Relaxed structures from a DFT study of these cases:
- MoO2Cl2 adsorbed on a full inhibitor layer of HCOOH (bound by HCOOH + NH2* → CHO2* + NH3; 4.3 per nm²) on amorphous Si3N4 with 4.3 NH2 and 4.3 NH per nm²
- the reaction [CHO2]* + MoO2Cl2 → Cl* + [CHO2]MoO2Cl at a full inhibitor layer of HCOOH (bound by HCOOH + NH2* → CHO2* + NH3; 4.3 per nm²) on amorphous Si3N4 with 4.3 NH2 and 4.3 NH per nm²
- the reaction N-H* + MoO2Cl2 → N-MoO2Cl* + HCl at a full inhibitor layer of HCOOH (bound by HCOOH + NH2* → CHO2* + NH3; 4.3 per nm²) on amorphous Si3N4 with 4.3 NH2 and 4.3 NH per nm²
- MoO2Cl2 adsorbed on a full inhibitor layer of HCOOH (bound by HCOOH + NH2* → CHO2* + NH3; 4.3 per nm²), less one molecule per cell, on amorphous Si3N4 with 4.3 NH2 and 4.3 NH per nm²
- the reaction N-H* + MoO2Cl2 → N-MoO2Cl* + HCl at a full inhibitor layer of HCOOH (bound by HCOOH + NH2* → CHO2* + NH3; 4.3 per nm²), less one molecule per cell, on amorphous Si3N4 with 4.3 NH2 and 4.3 NH per nm²
- the reaction [CHO2]* + MoO2Cl2 → Cl* + [CHO2]MoO2Cl at a full inhibitor layer of HCOOH (bound by HCOOH + NH2* → CHO2* + NH3; 4.3 per nm²), less one molecule per cell, on amorphous Si3N4 with 4.3 NH2 and 4.3 NH per nm²

They can include metastable forms and reference structures, such as a clean host or a free molecule. Learned potentials proposed many of the starting structures, and made any amorphous part.

A slab (C5Cl2H23MoN41O12Si31), relaxed in r2SCAN+rVV10 with the first 39 atoms held:
115
Lattice="10.7284 0 0 0.5929 10.8538 0 0 0 25" pbc="T T F"
H 2.188 4.547 6
H 5.754 2.33 6.18
H 10.494 4.261 6.169
H 3.997 7.335 6.398
H 6.981 8.052 6.418
H 3.483 2.948 6.589
H 6.258 10.457 6.727
H 5.228 4.859 6.786
Si 1.007 4.577 6.898
H 1.956 8.568 7.009
H 10.335 1.802 7.179
N 3.734 6.919 7.282
Si 5.192 1.868 7.478
N 3.711 2.662 7.536
N 8.811 6.255 7.483
H 2.967 10.382 7.474
N 5.474 0.144 7.553
H 8.732 0.884 7.606
H 11.187 8.916 7.608
N 0.959 6.191 7.706
Si 7.428 7.49 7.714
N 8.138 0.096 7.828
Si 4.791 5.75 7.882
Si 2.231 7.385 7.867
N 10.335 8.554 8.019
N 1.193 3.546 8.275
Si 10.277 6.88 8.401
N 3.258 10.443 8.433
Si 10.619 2.415 8.501
N 6.178 6.616 8.522
Si 6.697 0.455 8.707
N 6.376 2.136 8.839
Si 2.889 3.427 8.774
Si 9.291 9.658 8.783
Si 8.696 4.95 8.914
N 7.897 8.588 8.904
N 9.094 3.269 8.985
N 3.942 4.813 9.137
N 2.371 7.853 9.543
Si 2.261 0.794 9.619
N 0.542 1.145 9.576
Si 3.482 9.263 9.639
Si 7.489 3.036 9.832
N 9.795 5.964 9.79
N 7.269 4.744 9.878
N 3.099 2.252 9.978
N 4.978 8.648 10.039
Si 6.638 8.919 10.04
Si 6.414 6.196 10.214
N 7.114 10.53 10.341
N 9.66 10.514 10.306
Si 3.935 5.077 10.83
N 3.394 10.554 10.823
Si 10.517 0.28 10.915
Si 1.97 7.05 11.094
N 7.028 7.585 11.098
N 5 6.289 11.231
N 2.299 5.327 11.255
N 7.77 2.481 11.452
Si 10.027 5.743 11.452
Si 8.437 10.321 11.502
Si 3.678 2.442 11.597
N 4.675 3.781 11.616
Si 4.698 7.935 11.646
N 0.387 7.046 11.741
N 0.928 9.709 11.703
N 10.52 4.115 11.824
N 3.02 7.986 12.141
N 4.746 1.245 12.179
N 10.467 1.378 12.283
Si 9.416 2.772 12.269
Si 1.453 4.223 12.321
N 8.968 8.839 12.321
Si 4.365 10.703 12.28
Si 10.627 8.541 12.424
Si 6.451 1.721 12.506
N 2.216 2.681 12.51
N 8.702 5.999 12.507
Si 7.941 7.496 12.504
H 4.914 4.084 12.559
N 5.248 9.266 12.635
N 7.38 0.356 12.863
Si 2.152 9.35 12.855
Si 1.281 1.408 13.21
H 8.684 5.402 13.328
N 2.911 10.83 13.334
H 5.512 9.144 13.604
O 6.245 2.756 13.811
O 8.993 3.265 13.785
H 8.16 10.83 13.781
O 1.433 4.876 13.879
N 0.917 8.585 13.926
O 7.065 7.589 13.962
O 3.674 5.069 14.077
H 1.179 7.647 14.23
C 2.572 5.084 14.565
O 0.735 1.837 14.718
O 9.923 10.411 14.877
H 8.914 1.639 15.044
C 5.744 2.238 14.964
C 8.805 2.731 15.019
C 7.769 7.822 15.069
O 8.977 7.866 15.076
O 5.635 1.06 15.164
O 2.718 2.374 15.649
H 2.364 5.292 15.618
H 5.474 3.032 15.666
C 1.541 2.174 15.75
Mo 10.834 9.387 15.908
O 8.546 3.428 15.951
H 7.144 7.977 15.956
O 1.476 10.274 16.288
Cl 0.803 7.173 16.536
H 0.96 2.263 16.675
Cl 9.56 9.524 17.803

A slab (C5Cl2H23MoN41O12Si31), relaxed in r2SCAN+rVV10 with the first 39 atoms held:
115
Lattice="10.7284 0 0 0.5929 10.8538 0 0 0 25" pbc="T T F"
H 2.188 4.547 6
H 5.754 2.33 6.18
H 10.494 4.261 6.169
H 3.997 7.335 6.398
H 6.981 8.052 6.418
H 3.483 2.948 6.589
H 6.258 10.457 6.727
H 5.228 4.859 6.786
Si 1.007 4.577 6.898
H 1.956 8.568 7.009
H 10.335 1.802 7.179
N 3.734 6.919 7.282
Si 5.192 1.868 7.478
N 3.711 2.662 7.536
N 8.811 6.255 7.483
H 2.967 10.382 7.474
N 5.474 0.144 7.553
H 8.732 0.884 7.606
H 11.187 8.916 7.608
N 0.959 6.191 7.706
Si 7.428 7.49 7.714
N 8.138 0.096 7.828
Si 4.791 5.75 7.882
Si 2.231 7.385 7.867
N 10.335 8.554 8.019
N 1.193 3.546 8.275
Si 10.277 6.88 8.401
N 3.258 10.443 8.433
Si 10.619 2.415 8.501
N 6.178 6.616 8.522
Si 6.697 0.455 8.707
N 6.376 2.136 8.839
Si 2.889 3.427 8.774
Si 9.291 9.658 8.783
Si 8.696 4.95 8.914
N 7.897 8.588 8.904
N 9.094 3.269 8.985
N 3.942 4.813 9.137
N 2.371 7.853 9.543
Si 2.259 0.794 9.621
N 0.537 1.142 9.574
Si 3.483 9.263 9.638
Si 7.491 3.035 9.833
N 9.792 5.961 9.787
N 7.271 4.743 9.884
N 3.089 2.258 9.988
N 4.979 8.645 10.029
Si 6.64 8.919 10.04
Si 6.42 6.2 10.216
N 7.111 10.531 10.341
N 9.654 10.505 10.319
Si 3.939 5.08 10.83
N 3.394 10.554 10.823
Si 10.513 0.281 10.916
Si 1.975 7.05 11.084
N 7.034 7.59 11.095
N 5.005 6.289 11.232
N 2.301 5.327 11.257
N 7.773 2.473 11.453
Si 10.021 5.743 11.45
Si 8.428 10.32 11.515
Si 3.67 2.45 11.611
N 4.669 3.787 11.628
Si 4.709 7.939 11.64
N 0.385 7.048 11.705
N 0.927 9.709 11.696
N 10.517 4.111 11.81
N 3.026 7.987 12.132
N 4.738 1.252 12.191
N 10.47 1.377 12.286
Si 9.417 2.771 12.276
Si 1.443 4.23 12.318
Si 4.363 10.707 12.282
Si 10.617 8.533 12.39
N 8.952 8.839 12.365
Si 6.447 1.73 12.507
N 2.211 2.695 12.534
N 8.729 6.02 12.53
Si 7.916 7.488 12.535
H 4.93 4.094 12.565
N 5.246 9.276 12.625
Si 2.152 9.345 12.845
N 7.384 0.372 12.878
Si 1.278 1.407 13.215
H 8.593 5.381 13.31
N 2.903 10.831 13.332
H 5.613 9.169 13.562
O 6.255 2.781 13.795
O 9.047 3.255 13.805
H 7.976 10.753 13.771
O 1.391 4.929 13.864
O 7.009 7.625 13.932
N 0.914 8.553 13.884
O 3.619 5.217 14.107
H 1.198 7.61 14.143
C 2.499 5.253 14.547
O 0.744 1.799 14.741
O 6.97 5.516 14.76
C 6.719 6.678 14.862
O 10.04 10.456 14.91
H 8.681 1.6 14.97
C 5.764 2.298 14.963
C 8.867 2.68 15.023
O 5.628 1.126 15.187
H 2.249 5.585 15.564
O 9.699 7.806 15.599
O 2.657 2.562 15.669
H 5.534 3.115 15.655
H 6.207 7.139 15.716
C 1.497 2.276 15.756
Mo 10.663 9.176 15.833
O 8.92 3.322 16.025
Cl 2.185 8.921 16.461
H 0.883 2.377 16.661
Cl 10.148 9.837 17.95

A slab (C5Cl2H23MoN41O12Si31), relaxed in r2SCAN+rVV10 with the first 39 atoms held:
115
Lattice="10.7284 0 0 0.5929 10.8538 0 0 0 25" pbc="T T F"
H 2.188 4.547 6
H 5.754 2.33 6.18
H 10.494 4.261 6.169
H 3.997 7.335 6.398
H 6.981 8.052 6.418
H 3.483 2.948 6.589
H 6.258 10.457 6.727
H 5.228 4.859 6.786
Si 1.007 4.577 6.898
H 1.956 8.568 7.009
H 10.335 1.802 7.179
N 3.734 6.919 7.282
Si 5.192 1.868 7.478
N 3.711 2.662 7.536
N 8.811 6.255 7.483
H 2.967 10.382 7.474
N 5.474 0.144 7.553
H 8.732 0.884 7.606
H 11.187 8.916 7.608
N 0.959 6.191 7.706
Si 7.428 7.49 7.714
N 8.138 0.096 7.828
Si 4.791 5.75 7.882
Si 2.231 7.385 7.867
N 10.335 8.554 8.019
N 1.193 3.546 8.275
Si 10.277 6.88 8.401
N 3.258 10.443 8.433
Si 10.619 2.415 8.501
N 6.178 6.616 8.522
Si 6.697 0.455 8.707
N 6.376 2.136 8.839
Si 2.889 3.427 8.774
Si 9.291 9.658 8.783
Si 8.696 4.95 8.914
N 7.897 8.588 8.904
N 9.094 3.269 8.985
N 3.942 4.813 9.137
N 2.371 7.853 9.543
Si 2.266 0.796 9.616
N 0.547 1.14 9.559
Si 3.48 9.264 9.638
Si 7.488 3.039 9.836
N 9.805 5.952 9.794
N 7.268 4.747 9.877
N 3.099 2.254 9.981
N 4.975 8.645 10.031
Si 6.632 8.925 10.035
Si 6.411 6.199 10.216
N 7.109 10.536 10.337
N 9.657 10.527 10.298
Si 3.931 5.078 10.829
N 3.401 10.557 10.822
Si 10.524 0.277 10.896
Si 1.97 7.051 11.094
N 7.011 7.597 11.101
N 4.996 6.288 11.23
N 2.292 5.325 11.26
N 7.772 2.498 11.466
Si 10.013 5.752 11.466
Si 8.432 10.326 11.496
Si 3.678 2.448 11.6
N 4.676 3.785 11.614
Si 4.704 7.937 11.644
N 0.389 7.044 11.75
N 0.939 9.704 11.678
N 10.498 4.13 11.914
N 3.022 7.986 12.139
N 4.747 1.252 12.187
N 10.487 1.379 12.248
Si 9.413 2.756 12.274
Si 1.458 4.235 12.349
N 8.979 8.848 12.293
Si 4.367 10.708 12.28
Si 10.632 8.549 12.408
Si 6.453 1.72 12.515
N 2.218 2.692 12.516
N 8.679 6.011 12.498
Si 7.945 7.514 12.493
H 4.919 4.09 12.555
N 5.24 9.271 12.631
Si 2.157 9.357 12.84
N 7.329 0.318 12.862
Si 1.278 1.413 13.199
N 2.908 10.838 13.328
H 8.768 5.535 13.406
H 5.59 9.17 13.573
H 7.763 0.115 13.757
O 6.234 2.772 13.808
O 8.956 2.793 13.865
O 1.461 4.895 13.904
N 0.912 8.613 13.917
O 7.097 7.636 13.969
O 3.703 5.08 14.094
H 1.165 7.681 14.247
C 2.601 5.115 14.581
O 0.751 1.852 14.714
O 9.969 10.517 14.824
C 5.724 2.281 14.967
C 8.89 3.537 14.955
O 8.878 4.741 14.992
O 9.023 7.968 15.041
C 7.813 7.912 15.053
O 5.645 1.112 15.218
O 2.748 2.387 15.624
H 5.409 3.096 15.628
H 2.393 5.353 15.628
C 1.575 2.168 15.734
H 8.823 2.907 15.852
H 7.203 8.094 15.944
Mo 10.83 9.463 15.863
O 1.48 10.322 16.281
Cl 0.812 7.251 16.554
H 1.014 2.225 16.675
Cl 9.51 9.623 17.736

A slab (C5Cl2H23MoN41O12Si31), relaxed in r2SCAN+rVV10 with the first 39 atoms held:
115
Lattice="10.7284 0 0 0.5929 10.8538 0 0 0 25" pbc="T T F"
H 2.188 4.547 6
H 5.754 2.33 6.18
H 10.494 4.261 6.169
H 3.997 7.335 6.398
H 6.981 8.052 6.418
H 3.483 2.948 6.589
H 6.258 10.457 6.727
H 5.228 4.859 6.786
Si 1.007 4.577 6.898
H 1.956 8.568 7.009
H 10.335 1.802 7.179
N 3.734 6.919 7.282
Si 5.192 1.868 7.478
N 3.711 2.662 7.536
N 8.811 6.255 7.483
H 2.967 10.382 7.474
N 5.474 0.144 7.553
H 8.732 0.884 7.606
H 11.187 8.916 7.608
N 0.959 6.191 7.706
Si 7.428 7.49 7.714
N 8.138 0.096 7.828
Si 4.791 5.75 7.882
Si 2.231 7.385 7.867
N 10.335 8.554 8.019
N 1.193 3.546 8.275
Si 10.277 6.88 8.401
N 3.258 10.443 8.433
Si 10.619 2.415 8.501
N 6.178 6.616 8.522
Si 6.697 0.455 8.707
N 6.376 2.136 8.839
Si 2.889 3.427 8.774
Si 9.291 9.658 8.783
Si 8.696 4.95 8.914
N 7.897 8.588 8.904
N 9.094 3.269 8.985
N 3.942 4.813 9.137
N 2.371 7.853 9.543
Si 2.268 0.797 9.617
N 0.546 1.146 9.571
Si 3.481 9.265 9.64
Si 7.492 3.034 9.829
N 9.8 5.963 9.788
N 7.267 4.74 9.877
N 3.097 2.261 9.985
N 4.979 8.648 10.041
Si 6.64 8.916 10.041
Si 6.415 6.196 10.216
N 7.11 10.529 10.342
N 9.653 10.525 10.308
Si 3.927 5.091 10.83
N 3.411 10.563 10.815
Si 10.532 0.258 10.901
Si 1.956 7.068 11.105
N 7.045 7.58 11.084
N 5 6.296 11.235
N 2.291 5.336 11.268
N 7.772 2.465 11.449
Si 10.021 5.739 11.449
Si 8.434 10.334 11.506
Si 3.678 2.447 11.604
N 4.657 3.8 11.636
Si 4.688 7.944 11.648
N 0.958 9.668 11.626
N 10.506 4.095 11.801
N 11.103 7.045 11.766
N 3.016 7.991 12.148
N 4.752 1.251 12.179
N 10.48 1.35 12.282
Si 9.421 2.746 12.263
Si 1.433 4.215 12.3
N 8.959 8.854 12.339
Si 4.378 10.699 12.272
Si 10.626 8.559 12.431
Si 6.454 1.729 12.509
N 2.218 2.694 12.521
N 8.674 5.971 12.473
Si 7.944 7.49 12.495
H 4.93 4.099 12.57
N 5.267 9.265 12.637
N 7.415 0.386 12.888
Si 2.142 9.356 12.86
Si 1.293 1.403 13.204
H 8.722 5.433 13.333
N 2.922 10.836 13.317
H 5.37 9.097 13.636
H 7.902 10.719 13.75
O 6.239 2.777 13.809
O 9.019 3.196 13.801
O 1.3 4.881 13.861
N 0.861 8.74 13.913
O 7.076 7.557 13.951
O 3.444 5.464 14.189
C 2.284 5.405 14.558
O 0.748 1.814 14.717
H 8.911 1.456 14.91
C 5.746 2.245 14.959
C 8.832 2.548 14.98
H 4.045 6.808 15.025
O 9.044 7.505 15.002
C 7.838 7.587 15.048
O 5.619 1.066 15.137
H 1.939 5.814 15.516
O 2.688 2.507 15.638
Cl 4.168 7.974 15.649
C 1.535 2.206 15.746
H 5.497 3.027 15.683
Mo 11.116 9.195 15.728
O 9.68 10.104 15.729
O 8.588 3.154 15.979
H 7.25 7.699 15.966
O 1.614 10.236 16.22
H 0.954 2.234 16.676
Cl 0.462 7.496 17.252

A slab (C5ClH22MoN41O12Si31), relaxed in r2SCAN+rVV10 with the first 39 atoms held:
113
Lattice="10.7284 0 0 0.5929 10.8538 0 0 0 25" pbc="T T F"
H 2.188 4.547 6
H 5.754 2.33 6.18
H 10.494 4.261 6.169
H 3.997 7.335 6.398
H 6.981 8.052 6.418
H 3.483 2.948 6.589
H 6.258 10.457 6.727
H 5.228 4.859 6.786
Si 1.007 4.577 6.898
H 1.956 8.568 7.009
H 10.335 1.802 7.179
N 3.734 6.919 7.282
Si 5.192 1.868 7.478
N 3.711 2.662 7.536
N 8.811 6.255 7.483
H 2.967 10.382 7.474
N 5.474 0.144 7.553
H 8.732 0.884 7.606
H 11.187 8.916 7.608
N 0.959 6.191 7.706
Si 7.428 7.49 7.714
N 8.138 0.096 7.828
Si 4.791 5.75 7.882
Si 2.231 7.385 7.867
N 10.335 8.554 8.019
N 1.193 3.546 8.275
Si 10.277 6.88 8.401
N 3.258 10.443 8.433
Si 10.619 2.415 8.501
N 6.178 6.616 8.522
Si 6.697 0.455 8.707
N 6.376 2.136 8.839
Si 2.889 3.427 8.774
Si 9.291 9.658 8.783
Si 8.696 4.95 8.914
N 7.897 8.588 8.904
N 9.094 3.269 8.985
N 3.942 4.813 9.137
N 2.371 7.853 9.543
Si 2.268 0.797 9.617
N 0.547 1.147 9.569
Si 3.481 9.263 9.639
Si 7.491 3.035 9.831
N 9.8 5.961 9.79
N 7.267 4.741 9.877
N 3.097 2.259 9.985
N 4.978 8.647 10.042
Si 6.638 8.917 10.039
Si 6.413 6.195 10.216
N 7.107 10.53 10.34
N 9.649 10.536 10.304
Si 3.927 5.086 10.831
N 3.411 10.56 10.815
Si 10.527 0.268 10.896
Si 1.959 7.061 11.103
N 7.036 7.584 11.09
N 4.999 6.292 11.232
N 2.291 5.334 11.261
N 7.773 2.471 11.453
Si 10.023 5.741 11.453
Si 8.431 10.342 11.5
Si 3.675 2.449 11.606
N 4.663 3.795 11.633
Si 4.69 7.938 11.648
N 0.956 9.673 11.606
N 10.511 4.105 11.828
N 11.104 7.05 11.758
N 3.017 7.991 12.146
N 4.751 1.252 12.179
N 10.477 1.353 12.281
Si 9.423 2.753 12.272
Si 1.444 4.23 12.328
N 8.96 8.861 12.328
Si 4.377 10.703 12.27
Si 10.626 8.564 12.416
Si 6.451 1.737 12.509
N 2.216 2.694 12.525
N 8.674 5.98 12.478
Si 7.947 7.498 12.494
H 4.892 4.104 12.577
N 5.261 9.265 12.638
Si 2.139 9.364 12.831
N 7.41 0.389 12.884
Si 1.292 1.404 13.204
H 8.719 5.438 13.336
N 2.92 10.833 13.312
H 5.456 9.126 13.623
H 7.898 10.725 13.747
O 6.234 2.771 13.817
O 9.014 3.194 13.812
O 1.371 4.916 13.869
N 0.862 8.751 13.893
O 7.101 7.594 13.972
O 3.594 5.21 14.116
C 2.469 5.284 14.541
O 0.741 1.787 14.723
H 8.916 1.447 14.91
C 5.733 2.23 14.958
C 8.817 2.537 14.984
C 7.89 7.648 15.046
O 9.094 7.552 14.975
O 5.615 1.048 15.13
H 2.207 5.676 15.532
O 2.697 2.41 15.662
H 5.466 3.007 15.68
Mo 11.153 9.154 15.724
C 1.536 2.136 15.762
O 9.75 10.111 15.8
O 8.551 3.133 15.983
H 7.333 7.79 15.978
O 1.71 10.128 16.208
H 0.957 2.151 16.693
Cl 0.519 7.402 17.19

A slab (C5H23N41O10Si31), relaxed in r2SCAN+rVV10 with the first 39 atoms held:
110
Lattice="10.7284 0 0 0.5929 10.8538 0 0 0 25" pbc="T T F"
H 2.188 4.547 6
H 5.754 2.33 6.18
H 10.494 4.261 6.169
H 3.997 7.335 6.398
H 6.981 8.052 6.418
H 3.483 2.948 6.589
H 6.258 10.457 6.727
H 5.228 4.859 6.786
Si 1.007 4.577 6.898
H 1.956 8.568 7.009
H 10.335 1.802 7.179
N 3.734 6.919 7.282
Si 5.192 1.868 7.478
N 3.711 2.662 7.536
N 8.811 6.255 7.483
H 2.967 10.382 7.474
N 5.474 0.144 7.553
H 8.732 0.884 7.606
H 11.187 8.916 7.608
N 0.959 6.191 7.706
Si 7.428 7.49 7.714
N 8.138 0.096 7.828
Si 4.791 5.75 7.882
Si 2.231 7.385 7.867
N 10.335 8.554 8.019
N 1.193 3.546 8.275
Si 10.277 6.88 8.401
N 3.258 10.443 8.433
Si 10.619 2.415 8.501
N 6.178 6.616 8.522
Si 6.697 0.455 8.707
N 6.376 2.136 8.839
Si 2.889 3.427 8.774
Si 9.291 9.658 8.783
Si 8.696 4.95 8.914
N 7.897 8.588 8.904
N 9.094 3.269 8.985
N 3.942 4.813 9.137
N 2.371 7.853 9.543
Si 2.269 0.799 9.612
N 0.549 1.142 9.556
Si 3.478 9.264 9.639
Si 7.49 3.038 9.827
N 9.805 5.95 9.793
N 7.268 4.743 9.879
N 3.092 2.264 9.991
N 4.976 8.647 10.03
Si 6.635 8.921 10.035
Si 6.412 6.198 10.216
N 7.106 10.534 10.336
N 9.648 10.539 10.301
Si 3.921 5.092 10.827
N 3.417 10.568 10.81
Si 10.535 0.255 10.885
Si 1.954 7.077 11.111
N 7.027 7.59 11.088
N 4.996 6.293 11.229
N 2.286 5.34 11.272
N 7.776 2.483 11.458
Si 10.01 5.765 11.467
Si 8.431 10.336 11.497
Si 3.67 2.457 11.61
N 4.658 3.801 11.631
Si 4.695 7.942 11.639
N 0.965 9.673 11.602
N 11.1 7.057 11.763
N 10.489 4.124 11.904
N 3.027 7.997 12.149
N 4.749 1.264 12.193
N 10.497 1.361 12.249
Si 9.422 2.741 12.262
Si 1.445 4.241 12.339
N 8.956 8.868 12.327
Si 4.377 10.708 12.261
Si 10.63 8.58 12.441
Si 6.453 1.738 12.502
N 2.214 2.705 12.54
N 8.676 6.013 12.501
Si 7.934 7.517 12.498
H 4.895 4.116 12.57
N 5.268 9.278 12.617
N 7.387 0.381 12.872
Si 2.13 9.366 12.853
Si 1.29 1.394 13.186
N 2.933 10.843 13.312
H 8.786 5.548 13.409
H 5.51 9.139 13.59
H 7.924 10.74 13.749
O 6.226 2.8 13.799
O 8.966 2.78 13.862
O 1.405 4.924 13.895
O 7.032 7.579 13.932
N 0.846 8.835 13.874
O 3.635 5.186 14.161
C 2.503 5.27 14.566
O 0.752 1.779 14.731
H 0.859 8.228 14.678
C 5.749 2.307 14.957
C 8.91 3.511 14.954
O 8.94 4.714 15.019
C 7.686 7.654 15.104
O 5.703 1.135 15.224
O 8.878 7.743 15.215
H 5.421 3.114 15.623
H 2.242 5.657 15.562
C 1.544 2.183 15.732
O 2.716 2.426 15.65
H 8.81 2.871 15.843
H 6.983 7.629 15.947
H 0.96 2.281 16.66

A molecule (CClHMoO4), relaxed in r2SCAN+rVV10:
8
CClHMoO4
O -0.495 1.287 0.056
C -1.078 0.692 -0.895
O -0.761 -0.509 -1.123
H -1.833 1.199 -1.503
Mo 0.655 -0.511 0.498
O 1.943 -1.017 -0.447
O -0.007 -1.855 1.25
Cl 1.576 0.713 2.165

A slab (C4Cl2H24MoN42O10Si31), relaxed in r2SCAN+rVV10 with the first 39 atoms held:
114
Lattice="10.7284 0 0 0.5929 10.8538 0 0 0 25" pbc="T T F"
H 2.188 4.547 6
H 5.754 2.33 6.18
H 10.494 4.261 6.169
H 3.997 7.335 6.398
H 6.981 8.052 6.418
H 3.483 2.948 6.589
H 6.258 10.457 6.727
H 5.228 4.859 6.786
Si 1.007 4.577 6.898
H 1.956 8.568 7.009
H 10.335 1.802 7.179
N 3.734 6.919 7.282
Si 5.192 1.868 7.478
N 3.711 2.662 7.536
N 8.811 6.255 7.483
H 2.967 10.382 7.474
N 5.474 0.144 7.553
H 8.732 0.884 7.606
H 11.187 8.916 7.608
N 0.959 6.191 7.706
Si 7.428 7.49 7.714
N 8.138 0.096 7.828
Si 4.791 5.75 7.882
Si 2.231 7.385 7.867
N 10.335 8.554 8.019
N 1.193 3.546 8.275
Si 10.277 6.88 8.401
N 3.258 10.443 8.433
Si 10.619 2.415 8.501
N 6.178 6.616 8.522
Si 6.697 0.455 8.707
N 6.376 2.136 8.839
Si 2.889 3.427 8.774
Si 9.291 9.658 8.783
Si 8.696 4.95 8.914
N 7.897 8.588 8.904
N 9.094 3.269 8.985
N 3.942 4.813 9.137
N 2.371 7.853 9.543
Si 2.261 0.798 9.615
N 0.537 1.135 9.563
Si 3.479 9.263 9.638
Si 7.498 3.03 9.834
N 9.8 5.96 9.79
N 7.271 4.737 9.885
N 3.068 2.267 10.003
N 4.974 8.638 10.016
Si 6.637 8.912 10.034
Si 6.419 6.193 10.211
N 7.101 10.527 10.333
N 9.649 10.508 10.321
Si 3.92 5.097 10.827
N 3.41 10.569 10.822
Si 10.528 0.254 10.896
Si 1.953 7.079 11.103
N 7.056 7.574 11.069
N 5.008 6.29 11.232
N 2.286 5.348 11.266
N 7.817 2.471 11.452
Si 10.029 5.764 11.457
Si 8.412 10.339 11.509
Si 3.673 2.451 11.619
N 4.638 3.798 11.602
Si 4.687 7.934 11.625
N 0.979 9.698 11.65
N 11.097 7.079 11.744
N 10.52 4.121 11.828
N 3.026 7.992 12.145
N 4.756 1.27 12.215
Si 9.439 2.766 12.242
Si 4.417 10.702 12.24
N 10.494 1.364 12.266
Si 1.445 4.247 12.334
Si 10.625 8.588 12.443
N 8.939 8.863 12.371
H 5.007 4.048 12.518
N 8.725 6.022 12.528
Si 7.924 7.498 12.507
Si 6.468 1.798 12.567
N 2.21 2.701 12.58
N 5.291 9.263 12.568
N 7.385 0.393 12.885
Si 2.148 9.338 12.892
Si 1.297 1.374 13.175
H 8.623 5.417 13.335
N 2.98 10.833 13.361
H 5.602 9.154 13.524
H 7.763 10.675 13.693
N 6.232 2.88 13.833
O 9.068 3.174 13.818
O 1.375 4.951 13.876
O 7.004 7.605 13.914
N 0.834 8.82 13.894
H 6.832 3.637 14.116
O 3.595 5.276 14.123
H 5.428 2.785 14.439
C 2.466 5.352 14.533
H 8.753 1.341 14.674
O 0.684 1.655 14.735
H 0.911 8.181 14.67
O 7.111 5.542 14.842
C 6.695 6.667 14.831
C 8.873 2.406 14.913
O 5.706 10.685 14.987
H 2.2 5.773 15.514
H 6.006 7.077 15.579
Cl 3.554 8.596 15.61
Cl 3.534 2.286 15.766
C 0.684 1.032 15.874
Mo 4.291 10.812 15.917
O 8.854 2.867 16.015
O 1.542 0.259 16.283
H 10.548 1.276 16.5
O 4.797 10.672 17.501

A slab (C4Cl2H24MoN42O10Si31), relaxed in r2SCAN+rVV10 with the first 39 atoms held:
114
Lattice="10.7284 0 0 0.5929 10.8538 0 0 0 25" pbc="T T F"
H 2.188 4.547 6
H 5.754 2.33 6.18
H 10.494 4.261 6.169
H 3.997 7.335 6.398
H 6.981 8.052 6.418
H 3.483 2.948 6.589
H 6.258 10.457 6.727
H 5.228 4.859 6.786
Si 1.007 4.577 6.898
H 1.956 8.568 7.009
H 10.335 1.802 7.179
N 3.734 6.919 7.282
Si 5.192 1.868 7.478
N 3.711 2.662 7.536
N 8.811 6.255 7.483
H 2.967 10.382 7.474
N 5.474 0.144 7.553
H 8.732 0.884 7.606
H 11.187 8.916 7.608
N 0.959 6.191 7.706
Si 7.428 7.49 7.714
N 8.138 0.096 7.828
Si 4.791 5.75 7.882
Si 2.231 7.385 7.867
N 10.335 8.554 8.019
N 1.193 3.546 8.275
Si 10.277 6.88 8.401
N 3.258 10.443 8.433
Si 10.619 2.415 8.501
N 6.178 6.616 8.522
Si 6.697 0.455 8.707
N 6.376 2.136 8.839
Si 2.889 3.427 8.774
Si 9.291 9.658 8.783
Si 8.696 4.95 8.914
N 7.897 8.588 8.904
N 9.094 3.269 8.985
N 3.942 4.813 9.137
N 2.371 7.853 9.543
Si 2.267 0.796 9.618
N 0.543 1.145 9.565
Si 3.485 9.262 9.635
Si 7.493 3.031 9.847
N 9.799 5.96 9.792
N 7.272 4.741 9.886
N 3.094 2.254 9.986
N 4.977 8.638 10.034
Si 6.638 8.913 10.039
Si 6.415 6.194 10.214
N 7.093 10.53 10.338
N 9.637 10.53 10.314
Si 3.929 5.083 10.829
N 3.416 10.558 10.816
Si 10.516 0.279 10.889
Si 1.967 7.052 11.088
N 7.043 7.578 11.084
N 5.002 6.288 11.236
N 2.29 5.33 11.256
N 7.797 2.479 11.472
Si 10.028 5.742 11.458
Si 8.404 10.354 11.508
Si 3.684 2.442 11.609
N 4.664 3.784 11.593
Si 4.692 7.934 11.64
N 0.961 9.681 11.582
N 11.11 7.06 11.729
N 10.514 4.106 11.833
N 3.015 7.982 12.138
N 4.745 1.255 12.238
N 10.482 1.349 12.284
Si 9.425 2.752 12.275
Si 1.448 4.227 12.327
Si 10.609 8.573 12.337
N 8.944 8.86 12.337
Si 4.384 10.702 12.271
N 2.218 2.692 12.528
H 5.007 4.047 12.516
N 8.734 6.029 12.533
Si 7.921 7.498 12.515
Si 6.456 1.786 12.607
N 5.262 9.262 12.622
Si 2.147 9.355 12.802
N 7.384 0.382 12.894
Si 1.297 1.396 13.193
H 8.612 5.406 13.325
N 2.912 10.818 13.313
H 5.481 9.119 13.601
O 9.039 3.163 13.832
H 8.009 10.732 13.772
N 6.18 2.814 13.912
O 1.389 4.918 13.87
N 0.83 8.752 13.852
O 7.061 7.629 13.953
O 3.611 5.251 14.089
H 6.776 3.553 14.247
H 5.317 2.748 14.433
C 2.489 5.308 14.526
O 0.765 1.77 14.726
O 7.1 5.532 14.811
H 8.884 1.398 14.89
C 6.839 6.697 14.905
C 8.963 2.484 15.016
O 9.406 9.888 15.428
H 2.235 5.696 15.52
O 2.767 2.255 15.646
Mo 10.882 9.06 15.581
C 1.581 2.114 15.746
H 6.383 7.158 15.789
Cl 3.853 8.391 15.823
O 8.969 3.061 16.057
H 2.988 9.29 16.214
O 1.291 9.998 16.443
Cl 10.473 7.048 16.545
H 0.998 2.253 16.665
